Relaxed structures: amorphous Si63H37 at 2.088 g/cm³

A learned potential made each cell by melting and quenching, and DFT then relaxed it at 0 K.

A cell of the glass, at a fixed density (H50Si85), relaxed in r2SCAN+rVV10:
135
Lattice="12.4689 0 0 0 12.4689 0 0 0 12.4689" pbc="T T T"
H 3.056 9.697 0.111
Si 0.325 11.519 0.151
Si 9.347 9.564 0.523
H 3.262 12.032 0.58
H 5.212 4.746 0.663
Si 2.087 5.782 0.7
Si 0.957 7.837 0.711
H 7.507 2.775 0.789
H 5.205 0.33 0.993
H 10.997 3.939 1.081
Si 7.67 11.113 1.095
H 0.923 2.342 1.271
H 9.073 6.251 1.354
Si 10.194 1.068 1.584
H 7.263 4.784 1.589
Si 4.106 4.965 1.619
H 11.181 5.776 1.749
H 1.288 5.13 1.799
H 4.761 10.169 1.829
Si 6.257 7.599 1.947
H 3.126 1.68 2.034
H 5.649 2.253 2.055
H 10.58 2.414 2.077
H 2.581 10.505 2.146
H 3.751 3.649 2.177
Si 7.914 5.969 2.24
Si 11.796 7.045 2.194
Si 11.835 11.995 2.191
Si 1.78 9.281 2.336
Si 6.147 9.874 2.29
Si 1.782 2.132 2.474
Si 10.069 8.58 2.504
Si 8.226 0.325 2.559
H 0.537 9.692 3.049
Si 6.415 1.669 3.185
H 1.808 3.423 3.192
H 9.514 3.809 3.216
Si 4.6 6.591 3.171
H 8.933 8.011 3.3
Si 10.81 10.467 3.573
H 4.063 12.059 3.608
Si 0.699 0.561 3.75
H 6.21 10.272 3.721
Si 2.67 7.726 3.77
H 5.604 4.354 4.099
Si 8.677 4.72 4.057
Si 0.662 6.57 4.072
H 11.704 3.17 4.184
H 0.753 5.114 4.378
H 2.602 10.663 4.361
Si 9.076 11.716 4.353
Si 4.901 0.471 4.468
H 8.875 2.223 4.534
Si 6.758 3.515 4.572
H 3.196 3.214 4.729
H 5.443 8.68 4.728
Si 11.806 1.921 4.998
Si 5.898 7.278 5.019
Si 1.566 11.408 5.122
Si 9.641 1.225 5.329
Si 12.14 10.086 5.406
Si 8.02 8.154 5.521
Si 3.803 2.191 5.626
H 11.288 4.679 5.696
Si 7.813 10.445 5.728
Si 12.242 7.815 5.808
Si 3.045 8.501 5.91
Si 9.882 5.04 6.028
Si 5.851 11.608 6.154
H 0.808 3.892 6.373
Si 10.023 7.32 6.379
Si 5.674 3.124 6.621
H 2.334 4.902 6.74
Si 4.502 6.983 6.825
Si 0.398 2.58 6.942
Si 4.094 10.334 6.973
H 8.57 10.621 7.013
Si 2.322 11.765 7.295
Si 2.443 1.597 7.397
Si 8.871 1.345 7.468
Si 1.435 7.886 7.502
Si 11.315 10.486 7.54
Si 7.21 8.135 7.694
Si 9.376 3.619 7.826
Si 5.183 5.024 7.758
Si 2.005 5.717 7.936
Si 6.902 0.176 8.006
Si 10.45 8.47 8.345
Si 5.07 8.705 8.281
Si 10.464 12.443 8.431
H 11.73 0.747 8.575
Si 5.779 2.065 8.718
Si 11.503 3.335 8.652
Si 6.957 6.129 8.708
Si 0.784 10.907 8.746
Si 0.293 5.161 9.336
Si 8.47 9.033 9.336
Si 3.556 1.901 9.393
Si 3.694 5.443 9.444
Si 8.44 4.693 9.63
Si 1.875 9.051 9.551
Si 7.568 11.124 9.689
H 3.533 0.375 9.787
Si 11.487 7.023 9.821
H 5.023 8.567 9.751
H 0.538 11.909 9.829
H 6.248 6.642 9.92
Si 3.346 11.032 9.912
H 3.959 6.742 10.101
Si 6.744 3.332 10.392
Si 9.681 11.745 10.493
H 3.505 4.512 10.581
Si 11.236 2.445 10.763
H 0.042 1.699 10.943
Si 5.541 10.917 10.863
H 5.646 4.14 10.986
Si 9.989 5.749 10.988
Si 0.165 8.529 11.094
Si 2.552 2.63 11.366
Si 1.128 4.531 11.46
H 4.965 7.594 11.481
Si 8.201 8.204 11.481
Si 11.112 10.257 11.627
Si 9.645 1.168 11.789
H 9.079 6.817 11.816
H 5.653 9.732 11.773
H 1.95 1.373 11.874
H 0.21 0.402 12.023
Si 7.482 1.935 12.024
H 6.523 5.764 11.975
Si 2.598 11.048 12.144
Si 11.394 4.274 12.167
Si 6.224 7.202 12.154
H 3.698 2.931 12.279
Si 6.21 0.022 12.402

A cell of the glass, at a fixed density (H50Si85), relaxed in r2SCAN+rVV10:
135
Lattice="12.4689 0 0 0 12.4689 0 0 0 12.4689" pbc="T T T"
Si 0.19 10.107 0.005
H 7.021 5.955 0.104
H 4.787 7.672 0.15
H 2.843 12.354 0.168
Si 10.613 6.924 0.334
H 0.023 0.076 0.416
Si 5.226 2.133 0.353
Si 5.646 10.819 0.435
Si 7.953 4.847 0.465
Si 0.315 7.696 0.494
Si 5.9 8.509 0.606
Si 4.172 0.053 0.809
H 11.717 4.356 0.952
H 7.44 0.52 1.16
H 2.769 2.111 1.245
H 7.903 9.575 1.162
Si 1.346 2.535 1.348
H 3.301 4.383 1.267
H 5.387 5.651 1.269
H 0.6 10.706 1.283
H 9.801 6.971 1.585
H 5.175 2.782 1.698
H 3.204 6.772 1.733
H 6.432 11.169 1.656
Si 12.453 0.703 1.774
Si 4.024 5.548 1.827
H 0.935 7.524 1.838
H 2.24 9.666 1.791
Si 9.018 10.318 1.804
Si 10.22 1.371 1.884
Si 8.358 0.013 2.219
H 3.977 0.091 2.282
H 8.127 7.644 2.518
Si 8.312 4.826 2.746
H 1.394 5.276 2.697
Si 6.716 8.037 2.692
H 11.27 8.273 2.945
H 9.359 9.507 2.989
Si 1.654 9.948 3.134
Si 1.281 3.873 3.19
Si 9.823 3.14 3.281
H 4.006 8.048 3.258
H 6.08 6.921 3.435
H 7.593 0.162 3.477
H 6.507 2.336 3.527
H 6.652 9.299 3.467
H 10.18 12.053 3.536
Si 1.203 12.204 3.561
H 2.364 0.667 3.664
Si 11.942 9.287 3.801
Si 6.596 3.778 3.887
H 10.832 6.272 3.871
H 0.993 6.744 3.91
Si 4.507 4.827 3.958
H 4.191 11.521 4.038
H 9.091 2.384 4.344
Si 9.429 6.118 4.346
Si 3.205 8.69 4.341
H 4.293 1.113 4.361
Si 11.817 3.646 4.364
Si 10.721 11.098 4.544
H 7.68 10.676 4.722
H 4.818 6.151 4.835
H 7.778 0.578 4.993
Si 2.76 3.749 4.988
Si 1.605 7.184 5.199
Si 4.268 10.562 5.17
H 11.843 4.795 5.321
H 5.911 8.611 5.252
Si 4.017 1.898 5.592
Si 8.819 10.291 5.601
Si 0.013 12.13 5.57
Si 8.87 7.966 5.742
H 5.663 10.644 5.69
Si 11.838 1.863 5.822
Si 12.386 8.539 6
Si 7.058 4.142 6.128
Si 9.311 4.558 6.133
Si 5.549 5.813 6.29
Si 6.638 7.825 6.26
Si 7.882 0.948 6.422
Si 1.863 5.293 6.517
H 3.799 8.269 6.548
Si 9.764 2.345 6.729
Si 5.99 2.243 6.789
Si 2.97 11.074 6.999
Si 0.78 10.344 7.206
Si 2.84 0.872 7.258
Si 10.563 7.736 7.331
Si 0.799 1.845 7.607
Si 8.295 11.456 7.591
Si 3.771 5.73 7.729
Si 10.394 5.493 7.911
Si 3.81 7.982 8.019
Si 0.244 5.113 8.302
H 0.067 0.832 8.447
Si 6.061 8.446 8.371
Si 1.821 8.7 8.876
Si 6.505 10.66 8.874
Si 4.274 11.174 8.937
Si 9.802 2.117 9.045
Si 5.53 2.562 8.993
Si 11.915 10.864 9.047
Si 9.967 12.195 9.078
Si 1.475 3.306 9.279
Si 3.758 4.064 9.289
Si 3.908 0.93 9.378
Si 11.037 8.65 9.438
Si 8.695 5.357 9.551
Si 0.368 7.069 9.605
Si 7.712 3.132 9.784
Si 6.952 6.902 9.817
H 3.829 7.072 10.225
H 5.855 6.016 10.308
Si 2.791 10.155 10.386
Si 1.9 1.321 10.565
H 3.931 4.593 10.666
Si 0.963 11.544 10.701
Si 10.827 3.062 11.006
Si 7.137 10.865 11.092
Si 9.192 12.009 11.26
Si 7.484 8.529 11.383
Si 9.758 8.51 11.401
Si 3.171 6.68 11.492
Si 9.805 5.12 11.566
Si 0.993 5.98 11.558
H 3.37 9.774 11.704
H 2.245 1.78 11.919
H 4.324 2.953 11.967
Si 7.383 2.762 12.091
Si 9.428 1.673 12.238
H 4.15 5.795 12.169
Si 0.175 3.881 12.31
H 2.946 7.918 12.273
Si 10.396 10.441 12.455

A cell of the glass, at a fixed density (H50Si85), relaxed in r2SCAN+rVV10:
135
Lattice="12.4689 0 0 0 12.4689 0 0 0 12.4689" pbc="T T T"
Si 9.513 12.35 0.06
Si 10.004 4.772 0.24
Si 11.86 9.189 0.405
Si 11.653 11.528 0.382
Si 6.459 9.834 0.501
H 1.567 2.397 0.596
Si 3.149 11.007 0.575
Si 7.288 11.952 0.649
Si 4.097 0.596 0.866
Si 3.957 4.405 0.892
H 1.694 10.982 0.875
Si 8.349 3.313 1.013
Si 2.038 5.678 0.955
H 4.082 8.06 0.973
H 2.245 7.118 1.309
Si 2.797 2.39 1.43
Si 8.284 8.813 1.419
Si 9.841 1.633 1.501
H 11.247 2.109 1.528
H 10.224 7.423 1.633
Si 4.454 9.382 1.55
Si 7.235 6.839 1.708
H 12.153 12.1 1.658
Si 10.714 6.053 2.015
Si 5.945 0.519 2.23
H 6.335 1.979 2.306
Si 12.443 8.919 2.64
H 9.589 0.94 2.785
H 1.306 9.58 2.785
H 1.229 0.231 2.919
Si 5.04 4.722 2.908
Si 7.194 3.756 2.989
Si 1.311 4.901 3.056
Si 8.714 5.638 3.14
H 11.027 11.67 3.324
Si 1.729 1.565 3.372
Si 12.456 6.729 3.445
Si 5.716 6.842 3.515
Si 8.769 9.385 3.573
H 2.73 11.128 3.605
Si 0.01 3.138 3.844
Si 4.688 8.91 3.766
Si 10.909 10.272 3.811
Si 10.105 3.748 4.049
Si 6.101 12.21 4.316
H 9.207 12.424 4.312
Si 3.281 4.789 4.394
Si 6.664 9.994 4.398
Si 9.024 7.358 4.683
Si 3.222 10.4 4.818
Si 8.109 2.779 4.862
Si 8.084 0.507 5.114
Si 11.161 6.865 5.332
Si 2.626 6.779 5.429
Si 2.703 1.322 5.519
Si 7.025 6.551 5.463
H 2.017 9.93 5.544
H 11.598 0.812 5.763
Si 4.377 12.183 5.815
H 6.652 9.709 5.863
Si 10.637 4.791 6.021
Si 0.114 3.633 6.145
Si 11.233 10.207 6.093
H 1.56 0.689 6.228
Si 3.188 3.481 6.271
Si 7.092 4.393 6.269
H 1.236 8.135 6.29
H 9.896 9.761 6.569
Si 12.272 8.271 6.701
H 3.965 9.212 6.925
H 8.33 10.463 6.931
Si 11.6 12.336 6.919
H 0.1 2.411 6.99
Si 1.662 5.139 6.97
Si 4.066 7.719 7.061
Si 8.012 11.893 7.128
Si 5.16 3.732 7.422
Si 6.33 7.504 7.428
Si 8.968 4.649 7.546
H 2.642 11.355 7.486
H 0.369 0.007 7.728
H 7.039 8.779 7.711
Si 5.803 12.153 7.689
H 1.9 9.098 7.973
H 2.808 1.012 8.127
Si 9.774 0.402 8.239
H 11.195 10.401 8.24
Si 2.427 10.352 8.546
Si 5.667 1.805 8.571
Si 9.4 2.615 8.59
H 12.149 3.821 8.559
H 6.617 6.565 8.559
Si 11.799 7.47 8.805
H 5.404 11.217 8.777
Si 3.345 6.923 9.087
Si 9.992 5.977 9.191
Si 1.2 6.117 9.165
H 8.557 9.069 9.213
H 3.688 10.068 9.28
Si 3.551 1.312 9.389
H 1.25 3.236 9.35
H 7.165 4.334 9.363
Si 4.283 4.784 9.383
Si 11.037 3.878 9.537
Si 11.435 9.647 9.512
Si 7.424 2.884 9.682
H 6.397 8.938 9.774
Si 2.584 3.284 9.996
H 7.612 0.009 10.107
Si 0.853 10.805 10.111
H 3.409 0.1 10.235
H 11.797 1.087 10.281
Si 9.283 9.807 10.288
Si 9.043 12.102 10.287
H 5.656 0.116 10.476
Si 0.226 0.258 11.123
Si 3.753 7.876 11.105
Si 5.958 8.525 11.129
H 1.432 10.047 11.225
Si 9.101 6.401 11.312
H 2.366 3.419 11.457
Si 5.389 4.604 11.502
Si 0.71 5.574 11.478
H 2.619 8.723 11.528
H 1.404 1.032 11.583
H 3.377 10.824 11.587
Si 11.779 3.767 11.664
H 12.161 6.654 11.704
Si 5.84 0.707 11.821
Si 6.799 2.791 11.847
Si 6.81 6.441 11.877
H 3.707 6.657 11.963
Si 9.737 8.518 12.145
H 0.493 8.619 12.07
H 12.319 2.516 12.22

A cell of the glass, at a fixed density (H50Si85), relaxed in r2SCAN+rVV10:
135
Lattice="12.4689 0 0 0 12.4689 0 0 0 12.4689" pbc="T T T"
Si 1.49 1.323 0.247
H 1.272 7.349 0.233
Si 6.269 9.058 0.382
Si 6.908 0.365 0.541
H 0.658 4.912 0.467
Si 6.734 3.839 0.557
Si 4.051 8.53 0.664
Si 12.421 7.706 0.834
Si 10.653 10.361 0.798
Si 2.449 10.298 0.923
Si 10.104 2.778 1.432
Si 7.613 7.403 1.365
Si 11.958 1.158 1.515
Si 3.319 1.918 1.551
Si 3.366 4.247 1.637
H 11.98 6.507 1.592
Si 6.942 10.81 1.632
Si 7.873 2.057 1.826
H 8.831 8.134 1.817
Si 0.285 9.832 1.785
H 2.36 6.714 2.104
Si 5.517 4.57 2.425
H 9.873 6.474 2.524
Si 9.113 10.803 2.461
Si 3.357 7.656 2.661
Si 3.311 11.097 3.001
Si 12.221 11.717 3.109
Si 1.67 4.632 3.192
Si 0.304 2.777 3.3
Si 6.686 6.473 3.287
Si 8.574 0.388 3.445
H 2.558 8.668 3.378
Si 10.647 3.621 3.514
H 0.586 7.796 3.478
Si 5.56 10.546 3.469
H 10.825 11.331 3.496
Si 3.196 0.866 3.559
H 9.251 9.831 3.567
Si 6.5 2.906 3.683
Si 10.519 5.906 3.735
Si 0.299 6.422 3.974
H 2.432 10.497 4.027
H 7.681 5.743 4.128
Si 4.521 6.535 4.308
H 7.955 8.903 4.293
Si 6.5 8.657 4.443
Si 5.148 1.331 4.662
Si 9.662 1.955 4.76
Si 3.389 4.592 4.769
Si 6.744 12.123 4.761
Si 1.519 1.729 4.945
H 10.17 8.57 4.865
H 2.141 9.09 5.252
Si 0.282 12.325 5.285
H 4.577 7.328 5.557
H 12.133 9.6 5.593
Si 7.735 2.845 5.686
Si 9.45 6.321 5.711
H 8.401 7.36 5.834
H 10.029 10.774 5.77
H 6.249 8.5 5.893
Si 10.7 9.456 5.933
H 1.009 11.25 5.992
Si 4.339 2.929 6.105
H 3.967 10.35 6.213
Si 10.972 0.96 6.321
Si 0.57 6.615 6.277
Si 2.867 9.377 6.502
H 7.134 1.814 6.578
H 0.95 8.006 6.649
H 5.442 3.734 6.733
Si 2.343 5.257 6.698
H 7.766 10.059 6.838
Si 8.777 4.483 6.854
Si 7.472 11.517 6.892
H 2.529 0.263 6.983
Si 1.924 2.971 6.967
H 3.484 8.111 6.969
Si 11.053 6.378 7.412
H 6.267 6.375 7.454
Si 12.132 2.476 7.602
H 5.768 9.006 7.746
H 0.099 10.283 7.706
Si 9.363 0.152 7.787
H 6.296 11.734 7.785
H 8.122 5.326 7.892
H 5.745 2.153 8.145
Si 10.348 8.49 8.051
Si 10.675 4.18 8.173
H 8.865 8.299 8.196
Si 1.486 10.144 8.214
H 10.183 11.564 8.45
Si 2.247 12.379 8.408
H 6.482 4.163 8.521
Si 3.594 5.43 8.639
Si 5.923 5.525 8.632
H 0.7 5.747 8.783
H 8.091 10.803 8.929
H 3.569 0.075 9.057
Si 5.183 9.18 9.099
H 4.492 10.503 9.14
Si 2.807 3.205 9.197
Si 0.336 1.03 9.304
H 3.995 2.326 9.349
Si 6.252 1.823 9.499
Si 8.567 1.514 9.582
Si 3.588 7.541 9.655
H 5.706 0.459 9.783
H 8.229 4.438 9.866
Si 1.522 8.514 9.921
Si 10.818 9.743 9.978
Si 9.465 3.625 10.053
Si 0.406 6.453 10.064
H 11.395 6.496 10.214
Si 8.585 10.433 10.285
Si 6.894 8.873 10.643
H 2.697 11.601 10.621
Si 12.059 11.68 10.58
Si 6.661 6.546 10.675
Si 1.199 2.61 10.804
Si 5.305 3.054 11.33
H 1.492 9.155 11.265
Si 8.572 0.049 11.397
Si 1.194 4.818 11.549
H 4.156 0.069 11.581
Si 4.461 6.774 11.636
H 9.533 7.555 11.747
Si 1.69 11.691 11.707
Si 3.533 4.684 11.835
Si 10.704 8.477 11.914
Si 10.014 4.372 12.192
H 11.217 5.235 12.158
Si 10.721 12.418 12.284
Si 4.797 1.097 12.441
Si 8.037 5.627 12.365

A cell of the glass, at a fixed density (H50Si85), relaxed in r2SCAN+rVV10:
135
Lattice="12.4689 0 0 0 12.4689 0 0 0 12.4689" pbc="T T T"
Si 10.814 1.127 0.34
Si 11.796 5.053 0.263
Si 7.055 4.615 0.476
H 0.949 2.62 0.575
H 3.457 2.343 0.927
Si 3.546 11.003 0.875
H 4.004 5.217 1.028
Si 12.053 2.917 1.088
Si 0.253 10.23 1.131
H 12.256 7.91 1.238
Si 4.856 0.207 1.402
Si 5.302 5.733 1.533
Si 7.956 11.436 1.577
H 2.041 5.043 1.714
Si 11.372 6.809 1.681
H 11.383 9.943 1.737
Si 9.065 0.99 1.796
Si 9.146 7.445 1.809
Si 5.324 8.07 1.76
Si 8.252 3.193 1.895
H 2.214 7.112 1.866
H 1.714 1.075 2.014
H 5.494 2.565 2.064
Si 2.828 2.03 2.243
H 12.375 0.005 2.4
H 9.369 3.944 2.549
Si 2.152 10.174 2.48
Si 3.104 8.069 2.595
H 8.645 6.475 2.842
Si 8.379 9.531 2.848
Si 2.05 4.15 2.901
Si 6.264 11.959 3.083
Si 6.386 3.005 3.197
Si 12.398 3.397 3.317
Si 5.512 5.009 3.714
Si 11.903 0.13 3.806
H 11.3 4.278 3.799
Si 6.458 8.494 3.779
Si 11.805 6.72 3.888
Si 9.653 0.727 3.996
Si 3.79 0.966 4.085
H 0.658 6.117 4.204
H 6.611 5.782 4.326
Si 3.055 11.188 4.378
Si 6.048 1.237 4.532
H 1.236 8.955 4.522
Si 5.252 10.385 4.461
Si 3.372 5.038 4.596
Si 9.145 10.951 4.641
H 10.709 6.085 4.664
Si 3.176 7.305 4.818
Si 12.25 8.766 4.784
Si 0.437 1.821 4.914
H 9.459 8.293 5.099
Si 11.39 10.812 5.099
H 8.112 6.271 5.31
H 8.602 3.556 5.416
Si 9.361 2.306 5.719
Si 2.56 1.852 5.769
H 0.073 5.325 5.934
H 6.386 1.26 5.98
H 6.26 6.425 6.02
Si 8.672 7.439 6.03
Si 5.024 7.201 6.215
Si 11.507 2.478 6.609
Si 2.77 3.968 6.553
Si 2.259 10.927 6.594
Si 5.827 10.835 6.749
Si 8.084 11.148 6.689
Si 1.923 7.4 6.806
H 7.697 8.288 6.751
Si 0.485 4.272 6.879
Si 12.135 7.877 6.912
H 10.439 5.09 7.136
Si 0.046 11.313 7.102
H 4.366 6.234 7.178
Si 8.502 0.889 7.339
H 2.299 6.101 7.435
Si 10.315 6.551 7.418
Si 2.871 0.474 7.532
H 3.556 4.067 7.801
Si 5.188 8.894 7.77
H 5.677 4.183 7.893
Si 2.877 9.135 7.97
Si 5.002 0.039 8.198
Si 11.94 0.817 8.151
H 6.912 6.303 8.155
H 0.443 5.077 8.324
Si 11.545 9.629 8.315
Si 9.334 10.37 8.495
H 9.676 3.506 8.588
H 2.021 0.876 8.679
Si 6.773 1.382 8.728
Si 9.942 0.117 8.991
H 1.475 7.187 9.144
Si 6.2 7.252 9.05
H 1.104 3.235 9.185
Si 6.163 3.564 9.154
H 7.33 4.351 9.641
H 3.566 5.334 9.559
Si 0.534 6.135 9.587
Si 0.013 2.387 9.733
Si 10.8 6.786 9.672
H 1.53 11.151 9.834
H 3.311 2.703 10.037
Si 10.254 3.312 9.953
Si 2.031 9.767 10.065
Si 4.318 6.473 10.152
H 3.347 7.591 10.254
Si 4.278 12.243 10.43
H 2.884 0.303 10.473
Si 11.13 8.928 10.498
Si 8.886 9.597 10.641
Si 4.532 3.108 10.797
Si 7.338 0.641 10.883
Si 9.514 1.356 10.909
Si 7.367 7.878 10.896
H 12.119 11.612 10.91
H 0.483 1.925 11.058
Si 10.08 5.263 11.209
H 1.784 3.747 11.344
Si 3.946 10.152 11.267
Si 1.321 5.135 11.533
H 4.728 6.187 11.548
H 6.643 3.862 11.736
H 4.159 4.176 11.74
Si 0.639 8.882 11.713
Si 5.406 1.234 11.87
Si 7.419 10.958 11.861
H 1.123 7.512 12.005
H 2.448 5.925 12.087
Si 5.836 9.174 12.148
H 1.34 0.314 12.176
Si 8.346 6.364 12.299
Si 0.024 12.097 12.277

A cell of the glass, at a fixed density (H50Si86), relaxed in r2SCAN+rVV10:
136
Lattice="12.5166 0 0 0 12.5166 0 0 0 12.5166" pbc="T T T"
Si 8.466 1.882 0.13
Si 12.046 6.883 0.135
Si 4.569 10.245 0.094
H 3.885 2.641 0.211
Si 3.778 8.05 0.224
H 8.158 8.294 0.196
H 12.058 2.727 0.356
Si 0.19 12.335 0.367
H 8.513 5.025 0.49
Si 4.786 1.523 0.61
H 6.368 4 0.619
Si 3.423 12.185 0.555
H 5.738 10.134 0.995
Si 7.782 3.881 1.09
H 10.602 4.582 1.332
Si 10.746 11.576 1.31
H 8.683 6.977 1.353
Si 8.843 0.249 1.725
H 1.722 10.088 2.008
Si 1.737 0.112 2.054
Si 1.899 4.313 2.06
H 7.567 9.888 2.109
Si 12.349 7.416 2.331
Si 3.654 7.715 2.499
H 5.987 11.637 2.591
Si 8.817 7.492 2.735
Si 1.613 8.757 2.676
Si 7.408 11.23 2.736
H 6.85 1.604 2.806
Si 5.375 1.893 2.832
Si 10.923 4.446 2.783
Si 1.469 2.218 2.925
Si 3.633 5.45 2.985
Si 11.619 2.379 3.441
Si 7.636 4.137 3.411
Si 0.363 5.468 3.368
Si 10.716 8.587 3.395
Si 11.453 10.782 3.368
Si 9.677 1.15 3.658
Si 5.368 4.126 3.714
Si 9.282 5.577 3.963
Si 5.009 8.742 4.086
Si 0.944 11.745 4.069
Si 7.064 7.759 4.171
Si 4.661 0.629 4.632
H 6.665 6.376 4.586
Si 2.607 1.728 4.941
Si 8.185 2.432 4.891
Si 1.294 8.757 4.94
Si 10.186 11.868 4.939
Si 8.106 10.972 4.987
Si 4.659 10.824 5.112
Si 3.897 5.124 5.26
H 1.623 7.358 5.369
Si 2.411 10.633 5.562
Si 11.876 2.795 5.702
H 3.047 2.947 5.672
Si 0.289 5.015 5.694
Si 10.535 8.361 5.674
Si 8.244 8.809 5.85
Si 0.697 0.824 5.887
Si 4.469 7.283 5.882
Si 6.324 1.585 6.042
Si 12.187 9.936 6.087
Si 9.377 5.351 6.28
H 10.68 12.312 6.276
Si 9.722 3.073 6.526
Si 11.285 6.476 6.782
Si 7.335 12.2 6.792
Si 2.261 4.742 6.882
Si 5.663 10.723 7.223
Si 2.996 8.332 7.329
Si 1.088 11.464 7.324
H 4.767 3.955 7.456
H 9.978 9.951 7.505
H 3.171 0.176 7.728
Si 5.81 6.886 7.731
Si 7.622 5.469 7.777
Si 0.797 8.837 7.801
Si 6.933 8.86 7.767
H 8.447 12.315 7.778
Si 5.291 2.617 7.874
H 7.243 4.028 7.865
H 4.611 11.243 8.119
H 0.304 2.595 8.293
Si 1.729 3.037 8.379
Si 3.37 1.43 8.497
Si 2.527 6.335 8.514
Si 9.446 2.487 8.755
Si 11.698 7.616 8.763
Si 10.281 9.491 8.886
H 10.556 1.573 9.104
H 8.153 1.823 9.067
Si 3.727 9.121 9.412
Si 1.605 10.311 9.418
H 9.551 3.683 9.631
Si 8.315 8.576 9.588
H 11.598 12.304 9.636
H 1.857 3.68 9.717
Si 8.655 6.268 9.714
Si 4.459 6.873 9.686
H 10.13 6.029 9.757
H 9.158 12.154 9.922
H 3.436 1.121 9.952
Si 0.759 6.515 9.985
H 6.471 10.756 9.987
Si 5.869 3.081 10.07
Si 10.463 11.457 10.084
H 4.458 12.062 10.085
H 6.791 4.229 10.257
Si 5.036 10.74 10.385
H 4.52 3.559 10.505
H 12.095 1.953 10.564
H 6.609 0.071 10.9
H 11.153 4.098 10.997
H 8.117 5.7 10.972
Si 12.281 4.972 11.391
Si 6.51 1.403 11.54
Si 0.587 10.455 11.539
H 2.876 4.084 11.571
H 6.16 8.801 11.587
H 1.662 2.23 11.749
H 9.926 9.091 11.749
Si 7.6 9.167 11.669
H 9.685 1.992 11.79
H 2.711 12.376 11.765
Si 0.234 1.855 11.888
Si 5.138 6.379 11.872
Si 1.748 7.146 11.984
H 11.046 7.721 11.957
Si 10.838 10.24 11.988
H 7.776 10.593 12.045
H 6.568 6.518 12.242
Si 1.832 4.814 12.329
H 4.643 5.091 12.421
H 1.495 9.601 12.351
